Relaxed structures from a DFT study of interstitial H next to interstitial H in WS2 (P63/mmc); 2H polytype, at the measured lattice

They can include metastable forms, forms that only their symmetry keeps from distorting, and reference structures, such as a clean host or a free molecule. Many lattices were held, and may come from another functional. Learned potentials proposed many of the starting structures, and made any amorphous part.

A supercell with the defect (2 H, 80 S and 40 W atoms), relaxed in r2SCAN:
122
Lattice="6.306 -10.9223 0 3.153 0 12.323 -11.0355 -8.1917 0" pbc="T T T"
H -6.635 -10.749 0.031
S -3.162 -18.206 1.543
S -4.739 -15.474 1.544
S -1.587 -15.476 1.531
S -3.162 -12.742 1.538
S -0.009 -12.742 1.525
S 3.15 -12.741 1.524
S -1.584 -10.008 1.538
S 1.572 -10.009 1.528
S 4.726 -10.01 1.535
S -6.312 -7.284 1.537
S -3.155 -7.285 1.538
S -0.002 -7.28 1.533
S 3.153 -7.28 1.542
S -4.735 -4.554 1.525
S -1.577 -4.55 1.528
S 1.575 -4.55 1.539
S -0.002 -1.816 1.539
S -6.311 -12.78 1.573
S -7.917 -9.994 1.574
S -4.702 -9.993 1.571
W -4.734 -17.293 3.108
W -1.582 -17.293 3.103
W -6.311 -14.577 3.128
W -3.157 -14.564 3.104
W -0.005 -14.563 3.091
W -7.888 -11.834 3.113
W -4.732 -11.833 3.114
W -1.58 -11.832 3.1
W 1.571 -11.833 3.09
W 4.722 -11.833 3.099
W -9.477 -9.094 3.126
W -6.309 -9.099 3.112
W -3.144 -9.094 3.124
W -0.002 -9.102 3.099
W 3.147 -9.104 3.101
W -4.733 -6.369 3.099
W -1.579 -6.368 3.099
W 1.572 -6.372 3.104
W -3.158 -3.64 3.09
W -0.005 -3.639 3.101
S -3.158 -18.193 4.68
S -4.725 -15.479 4.681
S -1.575 -15.47 4.664
S -6.311 -12.744 4.684
S -3.152 -12.744 4.67
S -0.001 -12.745 4.659
S 3.143 -12.745 4.659
S -7.889 -10.01 4.681
S -4.73 -10.009 4.682
S -1.567 -10.016 4.674
S 1.572 -10.018 4.662
S 4.721 -10.015 4.668
S -6.308 -7.275 4.67
S -3.154 -7.266 4.674
S -0.005 -7.281 4.666
S 3.138 -7.292 4.678
S 1.567 -4.552 4.672
S -4.733 -4.546 4.658
S -1.585 -4.547 4.662
S -0.019 -1.824 4.676
S 0.005 -14.574 7.643
S -4.729 -11.836 7.641
S -1.57 -11.835 7.641
S 1.596 -11.829 7.646
S -3.148 -9.1 7.639
S -4.734 -6.366 7.642
S -1.561 -6.361 7.645
S 4.731 -6.387 7.648
S 3.144 -3.637 7.648
S -1.577 -17.297 7.658
S -3.15 -14.57 7.652
S 3.162 -14.559 7.654
S 4.74 -11.83 7.664
S -6.307 -9.101 7.652
S 0.01 -9.101 7.651
S 3.161 -9.105 7.661
S 6.31 -9.107 7.664
S 1.582 -6.371 7.657
S 0.005 -3.635 7.66
S 1.578 -0.908 7.664
W -1.571 -15.475 9.219
W 1.582 -15.473 9.215
W 0.019 -12.751 9.197
W -3.15 -12.746 9.21
W 3.161 -12.742 9.224
W -4.727 -10.012 9.209
W -1.57 -10.01 9.209
W 1.582 -10.014 9.221
W 4.735 -10.013 9.232
W 7.888 -10.012 9.232
W -6.302 -7.281 9.219
W -3.148 -7.267 9.195
W 0.005 -7.281 9.219
W 3.156 -7.285 9.224
W 6.31 -7.284 9.223
W 1.579 -4.551 9.224
W 4.721 -4.56 9.198
W -1.57 -4.549 9.222
W 0.006 -1.82 9.232
W 3.157 -1.821 9.223
S -1.541 -11.85 10.749
S -3.148 -9.064 10.75
S -1.566 -17.291 10.792
S -3.147 -14.56 10.785
S 0.009 -14.561 10.78
S 3.156 -14.565 10.788
S -4.757 -11.852 10.751
S 1.579 -11.837 10.783
S 4.733 -11.834 10.799
S -6.296 -9.103 10.784
S 0.001 -9.103 10.784
S 3.154 -9.102 10.794
S 6.312 -9.099 10.798
S -4.719 -6.37 10.779
S -1.576 -6.372 10.781
S 1.579 -6.373 10.79
S 4.732 -6.368 10.784
S 0.005 -3.644 10.795
S 3.16 -3.645 10.784
S 1.586 -0.912 10.798
H -2.824 -11.096 12.291
